Relaxed structures: Hg0.5Zn0.5Te/MgTe on Hg0.5Zn0.5Te(110)

Each layer is strained to the substrate's lattice, and an alloy is one quasirandom cell.

Bulk MgTe, strained in its (110) plane (MgTe), relaxed in r2SCAN+rVV10:
{"group": "Imm2", "cell": {"a": 4.463, "b": 4.661, "c": 6.312}, "sites": [["Mg", "2a", 0, 0, 0.0046], ["Te", "2b", 0, 0.5, 0.2454]]}

A superlattice of the two layers (16 Hg, 32 Mg, 64 Te and 16 Zn atoms), relaxed in r2SCAN:
128
Lattice="8.9265 0 0 0 12.624 0 0 0 36.4599" pbc="T T T"
Hg 8.899 6.387 1.044
Te 2.342 11.061 1.032
Te 2.226 4.706 1.053
Te 6.694 4.651 1.073
Hg 4.482 6.385 1.085
Zn 4.487 12.581 1.108
Hg 8.894 12.59 1.089
Te 6.577 10.973 1.167
Te 8.815 8.036 3.316
Te 4.466 1.341 3.374
Hg 2.283 3.112 3.377
Hg 6.654 3.112 3.434
Hg 2.272 9.54 3.416
Zn 6.652 9.538 3.405
Te 0.005 1.465 3.48
Te 4.577 7.909 3.463
Te 2.347 4.875 5.574
Zn 4.505 6.389 5.631
Hg 8.889 6.378 5.607
Te 6.694 11.05 5.603
Zn 4.504 12.57 5.631
Zn 8.883 12.576 5.637
Te 6.579 4.755 5.728
Te 2.231 11.18 5.722
Te 8.812 1.583 7.713
Te 4.465 8.027 7.713
Te 4.581 1.463 7.816
Hg 2.273 3.099 7.774
Zn 6.652 3.108 7.797
Te 0.006 8.152 7.811
Zn 2.275 9.543 7.794
Zn 6.661 9.531 7.792
Te 6.69 4.619 9.958
Hg 4.496 6.396 10.026
Hg 8.878 6.394 10.012
Te 2.347 11.052 9.958
Zn 4.507 12.566 10.001
Hg 8.887 12.572 10.026
Te 2.224 4.741 10.062
Te 6.579 10.931 10.057
Te 4.47 1.33 12.264
Hg 6.658 3.116 12.346
Te 8.813 8.036 12.303
Zn 6.654 9.536 12.332
Te 0.006 1.452 12.423
Hg 2.284 3.105 12.35
Te 4.58 7.911 12.418
Hg 2.27 9.547 12.362
Te 2.349 4.899 14.528
Te 6.695 11.049 14.527
Zn 4.504 12.57 14.521
Te 6.584 4.77 14.637
Zn 4.511 6.418 14.599
Hg 8.889 6.397 14.598
Zn 8.883 12.582 14.589
Te 2.23 11.174 14.682
Te 4.579 1.536 16.651
Te 8.808 1.584 16.683
Hg 2.249 3.131 16.715
Zn 6.669 3.147 16.714
Te 4.466 8.02 16.714
Zn 6.677 9.523 16.71
Te 0.005 8.106 16.84
Zn 2.258 9.532 16.756
Te 6.69 4.666 18.899
Te 6.685 10.975 18.94
Mg 4.476 0.003 18.983
Mg 4.485 6.348 18.966
Mg 8.898 6.343 18.997
Te 2.239 11.01 18.964
Mg 8.911 12.619 18.973
Te 2.23 4.76 19.052
Te 4.464 1.543 21.293
Te 8.922 1.536 21.285
Mg 2.228 3.17 21.321
Mg 6.695 3.178 21.262
Te 4.468 7.849 21.303
Te 8.919 7.85 21.331
Mg 2.23 9.476 21.29
Mg 6.693 9.482 21.292
Mg 4.462 0.018 23.62
Mg 8.925 0.015 23.612
Te 2.231 4.692 23.643
Te 6.693 4.685 23.603
Mg 4.465 6.319 23.621
Mg 8.922 6.318 23.64
Te 2.232 11.01 23.609
Te 6.692 11.013 23.613
Te 8.924 1.536 25.936
Mg 6.692 3.165 25.932
Te 4.464 7.853 25.936
Te 8.924 7.857 25.949
Mg 2.232 9.483 25.932
Mg 6.692 9.487 25.939
Te 4.463 1.532 25.952
Mg 2.232 3.161 25.957
Mg 4.464 0.013 28.282
Mg 8.925 0.008 28.255
Te 2.232 4.695 28.27
Te 6.693 4.692 28.254
Mg 4.464 6.323 28.254
Mg 8.924 6.321 28.262
Te 2.233 11.007 28.254
Te 6.693 11.003 28.269
Te 4.464 1.535 30.612
Te 8.926 1.543 30.566
Mg 2.234 3.163 30.587
Mg 6.692 3.165 30.577
Te 4.464 7.844 30.576
Te 8.925 7.842 30.583
Mg 2.232 9.473 30.569
Mg 6.694 9.476 30.592
Mg 0.001 0.011 32.882
Te 2.238 4.663 32.924
Te 6.691 4.669 32.913
Mg 0.002 6.295 32.892
Mg 4.463 6.297 32.883
Te 2.237 11.024 32.869
Te 6.69 11.023 32.904
Mg 4.464 0.026 32.954
Te 8.923 7.93 35.135
Te 0.001 1.547 35.189
Mg 2.263 3.124 35.244
Mg 6.672 3.121 35.224
Te 4.469 7.89 35.152
Mg 2.247 9.509 35.192
Mg 6.681 9.521 35.239
Te 4.473 1.45 35.362
